Relaxed surfaces of Na2MnO3 (C2/m)

Miller indices refer to the conventional cell with roughly a = 5.2 Å, b = 9.0 Å, c = 5.6 Å, beta = 108.5°. A slab's termination, or an adsorbate's site, needn't be the most stable one. Unless it was free, the lattice is the bulk crystal's, which may come from another functional.

A (001) slab (8 Mn, 16 Na and 24 O atoms), relaxed in r2SCAN+rVV10:
48
Lattice="5.1641 0 0 -0.0032 8.9426 0 0 0 25.3633" pbc="T T F"
Na 5.055 5.897 7.651
Na 4.999 8.832 7.712
Na 2.258 2.234 7.795
O 3.282 0.331 8.915
O 1.09 7.447 8.9
O 0.735 1.321 9.006
O 0.793 4.632 9.045
O 3.352 5.724 8.984
O 3.745 3.017 9.054
Mn 1.731 0.009 10.014
Mn 1.753 5.961 10.004
Na 4.277 7.476 10.011
Mn 4.309 1.545 10.062
Na 1.728 3.013 10.141
Mn 4.334 4.485 10.063
O 2.368 7.487 11.047
O 0.119 0.18 11.078
O 2.694 1.293 11.096
O 2.712 4.705 11.12
O 0.141 5.814 11.082
O 4.952 2.982 11.157
Na 3.534 0.009 12.708
Na 0.864 1.49 12.696
Na 3.384 3.063 12.706
Na 0.963 4.471 12.658
Na 3.483 6.044 12.668
Na 0.813 7.526 12.657
O 1.635 2.829 14.244
O 4.56 4.552 14.207
O 1.98 0.048 14.317
O 4.206 1.72 14.282
O 1.654 6.242 14.268
O 4.228 7.354 14.286
Na 2.619 4.522 15.222
Mn 0.014 3.049 15.302
Mn 0.039 5.99 15.302
Mn 2.616 7.525 15.35
Na 0.071 0.058 15.353
Mn 2.594 1.573 15.36
O 3.554 2.902 16.32
O 0.602 4.517 16.31
O 0.995 1.81 16.38
O 3.612 6.213 16.357
O 1.066 7.203 16.449
O 3.258 0.088 16.464
Na 2.093 5.294 17.568
Na 4.456 1.637 17.713
Na 4.51 7.644 17.652
